Relaxed structures from a DFT study of the asymmetric 70° grain boundary (1 0 1)/(-5 -1 -2) in Os2Al3-type Ru2Al3

They can include metastable forms and reference structures, such as a clean host or a free molecule. Learned potentials proposed many of the starting structures, and made any amorphous part.

A form of the boundary (159 Al and 106 Ru atoms), relaxed in r2SCAN:
265
Lattice="8.6425 0 -0.0053 0.2739 13.0108 0.0117 -1.3743 6.2311 32.4363" pbc="T T T"
Al 6.133 3.897 -0.002
Al 4.458 6.505 0
Al 1.113 11.707 0.01
Al 3.861 2.46 0.576
Al 2.191 5.064 0.572
Al 0.509 7.665 0.581
Al 7.486 10.265 0.582
Al 5.812 12.865 0.575
Ru 1.493 0.956 1.175
Ru 8.469 3.553 1.181
Ru 6.811 6.154 1.173
Ru 5.128 8.762 1.183
Ru 3.455 11.368 1.183
Ru 5.999 1.972 1.837
Ru 4.32 4.594 1.815
Ru 2.646 7.197 1.845
Ru 0.966 9.785 1.841
Ru 7.94 12.397 1.862
Al 3.653 0.499 2.39
Al 1.961 3.109 2.4
Al 0.323 5.681 2.392
Al 7.279 8.292 2.406
Al 5.603 10.904 2.394
Al 6.67 4.235 3.015
Al 4.997 6.835 2.987
Al 3.309 9.46 3.014
Al 1.636 12.049 3.017
Al 8.325 1.631 3.061
Al 4.372 2.789 3.53
Al 2.716 5.422 3.597
Al 1.027 7.978 3.616
Al 7.987 10.598 3.582
Al 6.342 13.174 3.638
Ru 5.66 9.105 4.144
Ru 2.029 1.314 4.15
Ru 0.377 3.908 4.182
Ru 7.394 6.491 4.155
Ru 4.033 11.748 4.156
Ru 4.805 4.866 4.833
Ru 6.489 2.318 4.884
Ru 1.461 10.105 4.851
Ru 3.184 7.557 4.987
Ru 8.465 12.675 5.016
Al 2.539 3.434 5.418
Al 0.877 6.053 5.421
Al 4.47 13.944 5.378
Al 7.713 8.728 5.504
Al 6.162 11.113 5.491
Al 5.593 6.988 5.709
Al 2.266 12.484 5.841
Al 3.679 9.973 5.881
Al 0.199 2.056 6.027
Al 7.175 4.585 6.005
Al 4.889 3.19 6.678
Al 1.401 8.297 6.703
Al 6.79 13.554 6.691
Al 3.228 5.706 6.776
Al 0.506 10.948 6.867
Ru 0.905 4.327 7.123
Ru 5.549 8.976 7.085
Ru 4.575 12.172 7.116
Ru 2.562 1.612 7.195
Ru 7.847 6.903 7.199
Ru 7.088 11.331 7.84
Ru 6.939 2.662 7.962
Ru 0.433 13.368 8.048
Al 3.476 8.089 8.258
Al 5.658 6.597 8.376
Al 2.658 12.132 8.531
Al 2.618 3.563 8.554
Al 7.894 4.882 8.736
Al 7.496 9.01 8.685
Al 4.789 14.426 8.694
Al 4.983 10.483 8.967
Ru 1.17 7.399 9.119
Ru 3.514 5.701 9.383
Al 5.538 4.05 9.454
Al 6.912 13.127 9.491
Al 0.399 11.362 9.561
Ru 2.656 9.946 9.819
Al 2.186 14.224 9.929
Al 8.208 2.506 10.075
Ru 7.526 6.821 10.13
Ru 5.18 8.299 10.084
Ru 4.459 12.491 10.307
Al 1.273 5.149 10.599
Ru 6.934 10.706 10.664
Al 3.547 3.553 10.948
Al 0.552 9.09 10.861
Ru 6.07 15.036 10.905
Al 2.909 7.657 11.154
Ru 0.036 13.285 11.234
Al 5.204 6.084 11.281
Al 2.286 11.811 11.443
Ru 7.51 4.574 11.487
Al 4.534 10.198 11.73
Ru 1.365 2.827 11.823
Al 6.828 8.578 11.959
Al 3.943 14.211 12.048
Ru 0.56 7.006 12.203
Al 6.264 12.694 12.283
Ru 3.046 5.384 12.468
Al -0.099 11.124 12.546
Al 5.425 3.798 12.71
Ru 2.192 9.58 12.776
Al 7.921 15.226 12.884
Ru 4.706 7.875 13.044
Al 1.572 13.703 13.177
Al 7.038 6.282 13.281
Ru 3.89 12.109 13.366
Al 0.682 4.737 13.51
Ru 6.383 10.412 13.64
Al 2.975 3.2 13.753
Al 0.081 8.824 13.896
Ru 5.569 14.631 13.95
Al 2.366 7.307 14.136
Ru 8.062 12.949 14.221
Al 4.639 5.748 14.374
Al 1.753 11.354 14.478
Ru 6.994 4.14 14.583
Al 4.029 9.81 14.7
Al 6.308 8.27 14.949
Ru 1.09 15.488 14.85
Al 3.438 13.892 15.087
Ru 0.011 6.671 15.186
Al 5.708 12.341 15.301
Ru 2.492 4.999 15.45
Al 7.978 10.805 15.547
Al 4.837 3.403 15.675
Ru 1.683 9.213 15.791
Al 7.372 14.862 15.894
Ru 4.168 7.531 16.057
Al 1.006 13.332 16.139
Al 6.516 5.939 16.29
Ru 3.354 11.74 16.373
Al 0.15 4.41 16.536
Ru 5.839 10.058 16.638
Al 2.686 15.869 16.755
Al -0.456 8.466 16.882
Ru 5.03 14.273 16.98
Al 1.814 6.931 17.128
Ru 7.511 12.6 17.244
Al 4.084 5.38 17.343
Al 1.215 11.001 17.481
Ru 6.433 3.783 17.579
Al 3.494 9.462 17.73
Ru 0.529 15.132 17.847
Al 5.77 7.917 17.952
Al 2.883 13.524 18.056
Ru -0.54 6.322 18.209
Al 5.156 11.965 18.293
Ru 1.953 4.64 18.479
Al 7.441 10.448 18.534
Al 4.547 16.071 18.677
Ru 1.14 8.859 18.79
Al 6.84 14.535 18.919
Ru 3.632 7.163 19.064
Al 0.484 12.99 19.149
Al 5.951 5.569 19.252
Ru 2.816 11.397 19.386
Al -0.399 4.046 19.546
Ru 5.33 9.692 19.653
Al 2.097 15.473 19.719
Al 7.621 8.147 19.884
Ru 4.476 13.887 19.961
Al 1.258 6.577 20.147
Ru 6.962 12.265 20.227
Al 3.579 5.061 20.382
Al 0.694 10.694 20.471
Ru 6.157 16.444 20.607
Al 2.988 9.074 20.7
Ru 0.012 14.698 20.943
Al 5.236 7.46 20.986
Al 2.318 13.187 21.149
Ru 7.486 5.986 21.196
Al 4.613 11.615 21.276
Ru 1.452 4.235 21.525
Al 3.976 15.719 21.482
Al 6.97 10.182 21.569
Ru 0.589 8.565 21.765
Al 6.25 14.123 21.831
Ru 3.064 6.781 22.123
Ru 2.342 10.973 22.346
Ru -0.003 12.451 22.299
Al 7.957 16.766 22.35
Al 5.337 5.047 22.5
Ru 4.866 9.325 22.611
Al 0.61 6.145 22.938
Al 7.123 7.91 22.869
Ru 4.009 13.571 23.047
Al 1.984 15.222 22.975
Ru 6.352 11.872 23.31
Al 2.539 8.789 23.463
Al 2.734 4.846 23.735
Al 0.027 10.262 23.745
Al -0.372 14.389 23.693
Al 4.865 7.139 23.899
Al 4.904 15.709 23.876
Al 1.864 12.675 24.054
Al 4.046 11.183 24.172
Ru 7.09 5.904 24.382
Ru 0.583 16.609 24.468
Ru 0.434 7.94 24.59
Ru -0.325 12.368 25.231
Ru 4.96 17.66 25.235
Ru 2.947 7.1 25.314
Ru 1.973 10.295 25.345
Ru 6.617 14.944 25.306
Al 7.017 8.324 25.562
Al 0.732 5.718 25.739
Al 6.121 10.975 25.727
Al 4.294 13.566 25.654
Al 2.634 16.081 25.752
Al 0.347 14.687 26.425
Al 7.323 17.216 26.403
Al 3.844 9.299 26.548
Al 5.257 6.788 26.589
Al 1.929 12.284 26.72
Al 1.361 8.159 26.939
Al -0.191 10.543 26.926
Al 6.646 13.219 27.009
Al 4.983 15.837 27.012
Al 3.052 5.328 27.052
Ru -0.942 6.597 27.413
Ru 4.338 11.715 27.443
Ru 1.033 16.954 27.546
Ru 6.061 9.166 27.578
Ru 2.717 14.405 27.597
Ru 7.146 15.364 28.248
Ru 3.49 7.523 28.274
Ru 1.862 10.166 28.286
Ru 0.128 12.781 28.275
Ru 5.493 17.957 28.28
Al 1.18 6.098 28.792
Al -0.464 8.674 28.847
Al 6.495 11.294 28.814
Al 4.806 13.85 28.833
Al 3.15 16.482 28.9
Al 5.886 7.222 29.412
Al 4.213 9.812 29.416
Al 2.526 12.437 29.443
Al 0.852 15.037 29.415
Al -0.803 17.64 29.369
Al 1.919 8.368 30.036
Al 0.243 10.979 30.024
Al 7.199 13.591 30.037
Al 5.561 16.163 30.03
Al 3.869 18.772 30.04
Ru -0.418 6.874 30.568
Ru 6.556 9.486 30.588
Ru 4.876 12.075 30.584
Ru 3.203 14.678 30.615
Ru 1.523 17.299 30.593
Ru 4.067 7.903 31.247
Ru 2.395 10.51 31.247
Ru -0.947 15.719 31.249
Ru 0.711 13.117 31.256
Ru 6.03 18.315 31.255
Al 0.036 9.007 31.848
Al 7.014 11.607 31.849
Al 1.71 6.407 31.855
Al 5.331 14.208 31.858
Al 3.661 16.812 31.854
Al 6.409 7.565 32.42
Al 1.389 15.375 32.431

A form of the boundary (144 Al and 96 Ru atoms), relaxed in r2SCAN:
240
Lattice="8.6425 0 -0.0049 0.2739 13.0108 -0.0036 0.0965 3.9004 29.4428" pbc="T T T"
Ru 6.575 0.517 0.336
Ru 4.896 3.129 0.285
Ru 3.197 5.743 0.356
Ru 1.535 8.305 0.397
Ru 8.52 10.915 0.372
Al 2.527 1.614 0.877
Al 0.878 4.235 0.863
Al 7.857 6.806 0.914
Al 6.148 9.42 0.919
Al 4.492 12.024 0.903
Al 7.219 2.798 1.48
Al 5.571 5.364 1.466
Al 2.202 10.568 1.548
Al 0.533 13.145 1.508
Al 3.86 7.982 1.56
Al 4.934 1.323 2.033
Al 3.267 3.949 2.043
Al 8.546 9.103 2.087
Al 6.918 11.716 2.115
Al 1.578 6.513 2.212
Ru 0.919 2.409 2.589
Ru 7.972 5.023 2.635
Ru 6.236 7.634 2.64
Ru 2.893 12.832 2.635
Ru 4.568 10.26 2.694
Ru 5.34 3.435 3.31
Ru 7.053 0.865 3.353
Ru 3.78 6.053 3.443
Ru 0.377 11.185 3.453
Ru 1.928 8.677 3.635
Al 3.073 2.013 3.89
Al 1.415 4.351 3.946
Al 5.057 12.43 3.877
Al 6.747 9.679 3.98
Al 8.321 7.411 4.129
Al 6.199 5.585 4.207
Al 1.053 13.42 4.276
Al 4.313 8.443 4.364
Al 7.609 3.15 4.479
Al 2.751 10.999 4.468
Al 5.402 1.72 5.126
Al 2.007 6.503 5.103
Al 7.377 12.091 5.164
Al 3.972 4.329 5.358
Ru 1.161 2.398 5.548
Ru 8.422 5.358 5.586
Ru 6.276 7.616 5.614
Ru 3.489 13.237 5.626
Ru 5.221 10.672 5.663
Ru 8.307 9.843 6.001
Al 2 8.737 6.238
Ru 7.439 1.213 6.455
Ru 1.167 12.355 6.646
Al 4.163 6.806 6.818
Al 6.364 5.323 6.909
Al 3.041 2.384 7.018
Al 8.24 7.63 7.209
Al 3.412 11.123 7.178
Al 5.419 13.147 7.213
Al 0.086 3.627 7.286
Al 6.021 9.264 7.461
Ru 1.823 6.272 7.618
Ru 4.271 4.447 7.936
Al 7.576 11.763 7.853
Al 6.303 2.807 7.972
Al 1.137 10.286 8.08
Ru 3.507 8.832 8.255
Ru 3.089 13.237 8.424
Al 0.338 1.264 8.462
Ru 6.019 7.052 8.615
Al 8.328 5.612 8.849
Ru 5.275 11.204 8.849
Al 2.021 4.049 9.182
Ru 7.749 9.525 9.167
Al 4.172 2.307 9.341
Al 1.343 7.981 9.341
Ru 6.797 13.765 9.375
Al 3.632 6.461 9.61
Ru 0.757 12.123 9.728
Al 5.936 4.847 9.799
Ru 8.252 3.331 9.94
Al 3.045 10.689 9.93
Al 5.323 8.993 10.245
Ru 1.988 1.67 10.419
Al 7.612 7.453 10.539
Al 4.675 12.983 10.525
Ru 1.293 5.879 10.733
Al 7.016 11.506 10.795
Ru 3.798 4.163 10.972
Al 6.121 2.575 11.147
Al 0.678 9.966 11.055
Ru 2.959 8.413 11.255
Al 8.598 14.017 11.389
Ru 5.452 6.678 11.541
Al 2.277 12.514 11.694
Al 7.779 5.089 11.764
Ru 4.635 10.916 11.874
Al 1.421 3.595 12.043
Ru 7.132 9.249 12.156
Al 3.7 2.012 12.263
Al 0.842 7.666 12.424
Ru 6.28 13.445 12.444
Al 3.113 6.116 12.632
Ru 8.787 11.766 12.736
Al 5.393 4.548 12.868
Al 2.502 10.167 12.991
Ru 7.709 2.959 13.061
Al 4.768 8.62 13.205
Al 7.043 7.078 13.445
Ru 1.811 14.314 13.374
Al 4.163 12.703 13.59
Ru 0.742 5.49 13.695
Al 6.443 11.172 13.813
Ru 3.241 3.815 13.961
Al 8.722 9.627 14.065
Al 5.571 2.218 14.182
Ru 2.427 8.028 14.303
Al 8.105 13.681 14.402
Ru 4.903 6.344 14.557
Al 1.742 12.155 14.65
Al 7.254 4.748 14.794
Ru 4.093 10.559 14.887
Al 0.891 3.222 15.042
Ru 6.569 8.875 15.141
Al 3.425 14.685 15.262
Al 0.274 7.276 15.379
Ru 5.755 13.088 15.483
Al 2.554 5.731 15.631
Ru 8.254 11.413 15.749
Al 4.833 4.2 15.854
Al 1.953 9.825 15.999
Ru 7.185 2.59 16.07
Al 4.228 8.284 16.239
Ru 1.288 13.944 16.383
Al 6.494 6.736 16.453
Al 3.603 12.355 16.576
Ru 0.209 5.138 16.708
Al 5.883 10.788 16.812
Ru 2.716 3.459 17
Al 8.155 9.238 17.02
Al 5.297 14.891 17.181
Ru 1.864 7.655 17.288
Al 7.575 13.308 17.401
Ru 4.361 5.987 17.57
Al 6.719 4.389 17.75
Al 1.217 11.815 17.68
Ru 3.545 10.225 17.903
Al 0.398 2.886 18.055
Ru 6.037 8.49 18.188
Al 2.875 14.329 18.297
Al 8.319 6.937 18.389
Ru 5.198 12.74 18.472
Al 1.98 5.397 18.649
Ru 7.704 11.025 18.711
Al 4.321 3.921 18.919
Al 1.384 9.45 18.905
Ru 7.008 15.233 19.025
Al 3.673 7.91 19.199
Al 5.951 6.214 19.514
Ru 0.744 13.572 19.503
Al 3.06 12.056 19.645
Ru 8.239 4.78 19.715
Al 5.364 10.442 19.834
Ru 2.199 3.138 20.069
Al 7.653 8.922 20.103
Al 4.824 14.596 20.103
Ru 1.248 7.378 20.277
Al 6.975 12.854 20.262
Ru 3.721 5.699 20.595
Al 0.668 11.292 20.594
Ru 2.977 9.851 20.829
Ru 5.907 3.666 21.02
Al 8.658 15.639 20.982
Ru 5.489 8.071 21.189
Al 7.859 6.617 21.364
Ru 4.725 12.456 21.508
Al 2.693 14.097 21.472
Al 1.42 5.14 21.59
Ru 7.174 10.632 21.826
Al 2.975 7.64 21.983
Al 3.577 3.757 22.231
Al 0.757 9.274 22.235
Al 8.91 13.277 22.158
Al 5.584 5.78 22.266
Al 5.955 14.52 22.426
Al 2.633 11.581 22.535
Al 4.833 10.097 22.626
Ru 7.829 4.548 22.798
Ru 1.557 15.69 22.989
Al 6.996 8.166 23.206
Ru 0.689 7.061 23.443
Ru 5.508 3.667 23.818
Ru 3.775 6.231 23.781
Ru 2.721 9.288 23.829
Ru 0.574 11.546 23.858
Ru 7.835 14.505 23.896
Al 5.024 12.575 24.086
Al 1.619 4.812 24.28
Al 6.989 10.401 24.341
Al 3.594 15.184 24.318
Al 6.245 5.904 24.976
Al 1.387 13.754 24.965
Al 4.683 8.461 25.08
Al 7.943 3.483 25.168
Al 2.797 11.318 25.237
Al 0.675 9.492 25.315
Al 2.249 7.224 25.464
Al 7.581 12.552 25.498
Al 3.939 4.474 25.567
Al 5.923 14.89 25.554
Ru 7.068 8.226 25.809
Ru 8.62 5.718 25.991
Ru 5.216 10.85 26.001
Ru 3.657 13.469 26.134
Ru 1.943 16.039 26.091
Ru 4.428 6.644 26.75
Ru 6.103 4.071 26.809
Ru 2.76 9.269 26.804
Ru 1.024 11.88 26.809
Ru 8.077 14.494 26.855
Al 7.418 10.39 27.232
Al 2.078 5.188 27.329
Al 0.45 7.801 27.357
Al 5.729 12.955 27.401
Al 4.062 15.581 27.41
Al 8.463 3.758 27.936
Al 6.795 6.336 27.896
Al 5.136 8.921 27.884
Al 3.425 11.539 27.978
Al 1.778 14.105 27.964
Al 4.504 4.879 28.541
Al 2.849 7.484 28.525
Al 1.139 10.097 28.53
Al 8.118 12.668 28.58
Al 6.469 15.289 28.567
Ru 7.462 8.598 29.047
Ru 0.476 5.989 29.072
Ru 5.799 11.16 29.087
Ru 2.421 16.386 29.108
Ru 4.1 13.775 29.159

A form of the boundary (162 Al and 108 Ru atoms), relaxed in r2SCAN:
270
Lattice="8.6425 0 -0.0095 0.2739 13.0108 -0.0047 2.1008 -3.0628 32.7888" pbc="T T T"
Al 7.779 1.279 0.002
Al 6.136 3.899 0.002
Al 4.458 6.505 0
Al 2.745 9.1 -0.001
Al 1.102 11.721 -0.001
Al 3.863 2.447 0.587
Al 2.186 5.053 0.583
Al 0.508 7.664 0.576
Al 7.468 10.27 0.589
Al 5.805 12.864 0.58
Ru 1.521 0.96 1.189
Ru 8.49 3.554 1.18
Ru 6.807 6.166 1.176
Ru 5.139 8.781 1.186
Ru 3.457 11.368 1.189
Ru 6.003 1.978 1.827
Ru 4.334 4.579 1.825
Ru 2.648 7.197 1.805
Ru 0.975 9.805 1.823
Ru 7.936 12.397 1.835
Al 3.658 0.476 2.429
Al 1.987 3.085 2.415
Al 0.304 5.701 2.409
Al 7.285 8.301 2.403
Al 5.588 10.917 2.435
Al 8.34 1.637 3.025
Al 6.69 4.235 3.001
Al 5.005 6.861 2.985
Al 3.326 9.447 3.016
Al 1.634 12.066 3.01
Al 2.733 5.4 3.543
Al 6.066 0.2 3.602
Al 4.418 2.776 3.583
Al 1.05 8.031 3.579
Al 8.004 10.603 3.592
Ru 2.063 1.299 4.197
Ru 0.381 3.89 4.175
Ru 7.346 6.522 4.158
Ru 5.705 9.128 4.196
Ru 3.961 11.709 4.226
Ru 4.875 4.92 4.828
Ru 3.194 7.509 4.779
Ru 8.202 -0.293 4.856
Ru 6.514 2.302 4.876
Ru 1.486 10.17 4.896
Al 2.534 3.43 5.347
Al 0.877 6.046 5.353
Al 7.861 8.709 5.438
Al 6.082 11.259 5.439
Al 4.211 0.835 5.464
Al 7.215 4.571 5.946
Al 8.906 1.99 5.995
Al 5.566 7.194 5.953
Al 3.892 9.724 5.958
Al 1.842 -0.513 6.051
Al 6.671 0.429 6.611
Al 3.265 5.626 6.56
Al 1.652 8.365 6.573
Al 4.836 3.23 6.66
Al 8.414 11.029 6.791
Ru 7.904 6.825 7.056
Ru 2.676 1.78 7.238
Ru 1.009 4.264 7.156
Ru 6.25 9.56 7.257
Ru 4.336 12.013 7.315
Ru 3.761 7.698 7.682
Ru 7.023 2.615 7.793
Ru 8.782 0.197 7.883
Ru 5.342 5.211 8.158
Al 4.927 1.23 8.284
Al 8.431 8.792 8.404
Al 1.531 6.464 8.459
Al 7.755 4.738 8.637
Al 6.069 7.591 8.707
Al 4.149 9.785 8.695
Al 1.832 11.106 8.668
Al 2.997 4.102 8.786
Al 0.866 2.361 8.96
Al 5.969 11.898 9.189
Al 2.857 0.356 9.255
Ru 8.155 10.821 9.593
Ru 8.102 6.814 9.82
Al 7.25 1.284 9.873
Al 5.268 3.222 9.851
Ru 1.914 8.803 9.866
Al 3.965 7.118 10.056
Ru 0.936 4.542 10.293
Ru 0.836 0.018 10.432
Ru 3.697 11.326 10.476
Ru 2.772 2.394 10.697
Al 6.347 5.524 10.724
Al 6.045 9.783 10.691
Ru 5.118 0.792 11.002
Al 1.683 6.677 11.249
Al 8.372 8.597 11.238
Ru 4.049 4.982 11.254
Al 7.3 -0.708 11.456
Al 1.306 10.777 11.619
Ru 6.871 3.344 11.708
Al 9.118 2.024 11.832
Al 3.593 9.176 11.755
Ru 5.896 7.625 11.94
Al 2.7 0.267 12.207
Ru 8.282 5.904 12.431
Al 2.018 4.245 12.51
Al 5.244 11.727 12.452
Al 4.411 2.762 12.733
Ru 7.529 10.208 12.727
Al 6.676 1.249 13.024
Ru 1.463 8.486 12.956
Al 3.736 6.852 13.082
Ru 8.966 -0.302 13.296
Al 5.988 5.265 13.418
Ru 3.119 10.978 13.49
Al 8.316 3.762 13.704
Al 5.404 9.388 13.744
Ru 2.019 2.182 13.845
Al 7.713 7.873 14.017
Ru 4.5 0.525 14.119
Al 1.331 6.296 14.225
Al 6.832 -1.025 14.417
Ru 3.661 4.712 14.388
Al 9.39 10.422 14.596
Ru 6.159 3.033 14.73
Al 3.037 8.832 14.836
Al 8.509 1.443 14.989
Ru 5.342 7.245 15.018
Al 2.144 -0.097 15.191
Ru 7.823 5.575 15.366
Al 4.697 11.376 15.417
Al 1.552 3.974 15.565
Ru 7.029 9.787 15.658
Al 3.816 2.441 15.785
Ru 9.517 8.105 15.919
Al 6.076 0.907 16.056
Al 3.212 6.495 16.137
Ru 8.433 -0.7 16.302
Al 5.491 4.969 16.395
Ru 2.548 10.637 16.488
Al 7.769 3.442 16.653
Al 4.905 9.03 16.734
Ru 1.464 1.832 16.871
Al 7.166 7.496 17.005
Ru 3.953 0.15 17.132
Al 9.43 5.963 17.225
Al 6.284 -1.439 17.373
Ru 3.158 4.362 17.424
Al 8.837 10.034 17.6
Ru 5.64 2.692 17.772
Al 2.472 8.494 17.801
Al 7.944 1.105 17.954
Ru 4.823 6.904 18.06
Al 1.591 -0.485 18.194
Ru 7.32 5.225 18.402
Al 4.149 10.962 18.374
Al 9.65 3.641 18.565
Ru 6.481 9.412 18.671
Al 3.268 2.064 18.774
Ru 8.963 7.755 18.945
Al 5.577 0.549 19.047
Al 2.665 6.175 19.086
Ru 7.863 -1.041 19.301
Al 4.993 4.672 19.372
Ru 2.015 10.239 19.494
Al 7.245 3.085 19.708
Ru 9.518 1.451 19.834
Al 4.305 8.688 19.766
Ru 3.452 -0.271 20.063
Al 6.57 7.175 20.057
Al 5.737 -1.79 20.338
Al 8.963 5.692 20.28
Ru 2.699 4.033 20.36
Al 8.281 9.67 20.583
Ru 5.085 2.312 20.85
Al 7.388 0.761 21.036
Al 1.863 7.913 20.959
Ru 4.11 6.594 21.082
Al 9.675 -0.84 21.171
Al 3.682 10.645 21.334
Al 9.298 3.26 21.541
Ru 6.933 4.955 21.536
Al 2.609 1.34 21.552
Ru 5.864 9.145 21.788
Al 4.936 0.154 22.099
Al 4.634 4.413 22.066
Ru 8.209 7.543 22.093
Ru 7.284 -1.389 22.314
Ru 10.146 9.919 22.358
Ru 10.045 5.396 22.497
Al 7.016 2.819 22.734
Ru 9.067 1.135 22.924
Al 5.713 6.715 22.939
Al 3.731 8.653 22.917
Ru 2.879 3.123 22.97
Ru 2.826 -0.884 23.197
Al 8.124 9.581 23.536
Al 5.012 -1.961 23.601
Al 10.115 7.576 23.83
Al 7.984 5.835 24.004
Al 9.149 -1.169 24.122
Al 6.833 0.152 24.095
Al 4.912 2.346 24.083
Al 3.226 5.199 24.153
Al 9.45 3.473 24.331
Al 2.551 1.145 24.386
Al 6.055 8.707 24.506
Ru 5.639 4.726 24.632
Ru 2.199 9.74 24.907
Ru 3.959 7.322 24.997
Ru 7.22 2.239 25.108
Ru 6.645 -2.076 25.475
Ru 4.731 0.377 25.534
Ru 9.972 5.673 25.634
Ru 8.305 8.157 25.553
Ru 3.078 3.112 25.734
Al 2.567 -1.092 25.999
Al 6.145 6.707 26.13
Al 9.329 1.572 26.217
Al 7.717 4.311 26.23
Al 4.311 9.508 26.179
Al 9.139 10.45 26.74
Al 7.089 0.213 26.832
Al 5.415 2.743 26.837
Al 3.766 5.366 26.844
Al 2.076 7.947 26.795
Al 6.77 9.102 27.326
Al 4.899 -1.322 27.351
Al 3.12 1.228 27.352
Al 10.105 3.891 27.437
Al 8.448 6.507 27.443
Ru 9.495 -0.233 27.894
Ru 4.468 7.635 27.915
Ru 2.779 10.23 27.934
Ru 7.788 2.428 28.012
Ru 6.106 5.017 27.963
Ru 7.02 -1.772 28.564
Ru 5.276 0.809 28.594
Ru 3.635 3.415 28.632
Ru 10.6 6.047 28.615
Ru 8.918 8.638 28.593
Al 2.977 -0.666 29.198
Al 9.931 1.906 29.211
Al 8.248 4.537 29.248
Al 6.564 7.161 29.207
Al 4.916 9.737 29.188
Al 9.347 -2.129 29.78
Al 7.656 0.49 29.774
Al 5.976 3.076 29.805
Al 4.292 5.702 29.789
Al 2.641 8.3 29.765
Al 5.394 -0.98 30.355
Al 3.697 1.636 30.387
Al 10.677 4.237 30.382
Al 8.994 6.852 30.375
Al 7.324 9.461 30.361
Ru 3.046 -2.46 30.955
Ru 10.006 0.132 30.967
Ru 8.333 2.74 30.985
Ru 6.647 5.358 30.965
Ru 4.978 7.959 30.964
Ru 7.524 -1.431 31.601
Ru 5.842 1.156 31.604
Ru 4.174 3.771 31.614
Ru 2.491 6.383 31.61
Ru 9.46 8.977 31.601
Al 5.177 -2.927 32.21
Al 3.514 -0.333 32.201
Al 10.473 2.273 32.214
Al 8.795 4.884 32.208
Al 7.119 7.49 32.203
